Relaxed surfaces of HfOs (Pm-3m)

Miller indices refer to the conventional cell with roughly a = 3.2 Å. A slab's termination, or an adsorbate's site, needn't be the most stable one. Unless it was free, the lattice is the bulk crystal's, which may come from another functional.

A (110) slab (7 Hf and 7 Os atoms), relaxed in r2SCAN:
14
Lattice="3.2442 0 0 0 4.5881 0 0 0 28.7642" pbc="T T F"
Hf 0 0 7.47
Os 1.622 2.294 7.663
Os 1.622 0 9.815
Hf 0 2.294 9.773
Hf 0 0 12.08
Os 1.622 2.294 12.11
Os 1.622 0 14.382
Hf 0 2.294 14.382
Hf 0 0 16.684
Os 1.622 2.294 16.654
Os 1.622 0 18.949
Hf 0 2.294 18.991
Os 1.622 2.294 21.101
Hf 0 0 21.294

A (100) slab (10 Hf and 10 Os atoms), relaxed in r2SCAN:
20
Lattice="4.5881 0 0 0 4.5881 0 0 0 31.2212" pbc="T T F"
Os 2.294 0 7.808
Hf 0 0 9.094
Hf 2.294 2.294 9.094
Os 0 2.294 10.716
Os 2.294 0 10.783
Hf 0 0 12.359
Hf 2.294 2.294 12.359
Os 2.294 0 13.995
Os 0 2.294 13.986
Hf 0 0 15.611
Hf 2.294 2.294 15.611
Os 2.294 0 17.236
Os 0 2.294 17.226
Hf 0 0 18.862
Hf 2.294 2.294 18.862
Os 0 2.294 20.438
Os 2.294 0 20.505
Hf 0 0 22.127
Hf 2.294 2.294 22.127
Os 0 2.294 23.414

A (211) slab (12 Hf and 12 Os atoms), relaxed in r2SCAN:
24
Lattice="4.5881 0 0 0 5.6192 0 0 0 29.569" pbc="T T F"
Hf 0 5.565 7.59
Os 0 2.888 7.755
Hf 2.294 3.703 8.745
Os 2.294 0.833 8.85
Hf 0 1.883 10.135
Os 0 4.696 10.177
Hf 2.294 5.617 11.449
Os 2.294 2.82 11.487
Os 0 0.937 12.814
Hf 0 3.75 12.801
Hf 2.294 1.867 14.116
Os 2.294 4.682 14.128
Os 0 2.81 15.441
Hf 0 0.006 15.453
Os 2.294 0.936 16.755
Hf 2.294 3.743 16.768
Hf 0 1.875 18.12
Os 0 4.672 18.082
Os 2.294 2.796 19.392
Hf 2.294 5.609 19.434
Os 0 1.04 20.719
Hf 0 3.789 20.824
Os 2.294 4.604 21.814
Hf 2.294 1.927 21.979

A (210) slab (22 Hf and 22 Os atoms), relaxed in r2SCAN:
44
Lattice="6.4885 0 0 0 7.2544 0 0 0 30.9596" pbc="T T F"
Os 1.622 6.679 7.794
Hf 0.045 1.487 8.278
Hf 3.199 1.487 8.278
Os 1.622 3.5 9.059
Os 4.866 3.507 9.079
Hf 3.258 5.757 9.59
Hf 6.475 5.757 9.59
Os 1.622 0.71 10.446
Os 4.866 0.669 10.398
Hf 3.25 2.899 11.125
Hf 6.483 2.899 11.125
Os 1.622 5.086 11.849
Os 4.866 5.081 11.876
Hf 3.246 7.24 12.561
Hf 6.487 7.24 12.561
Os 1.622 2.168 13.324
Os 4.866 2.166 13.327
Hf 3.245 4.351 14.023
Hf 6.487 4.351 14.023
Os 1.622 6.524 14.753
Os 4.866 6.527 14.76
Hf 0 1.451 15.48
Hf 3.244 1.451 15.48
Os 1.622 3.629 16.199
Os 4.866 3.632 16.206
Hf 0.001 5.805 16.936
Hf 3.243 5.805 16.936
Os 1.622 0.736 17.633
Os 4.866 0.734 17.635
Hf 0.001 2.916 18.398
Hf 3.243 2.916 18.398
Os 1.622 5.075 19.084
Os 4.866 5.07 19.11
Hf 0.005 0.003 19.834
Hf 3.239 0.003 19.834
Os 4.866 2.192 20.513
Os 1.622 2.233 20.562
Hf 0.014 4.399 21.37
Hf 3.23 4.399 21.37
Os 1.622 6.649 21.88
Os 4.866 6.656 21.901
Hf 3.289 1.414 22.682
Hf 6.443 1.414 22.682
Os 4.866 3.477 23.166
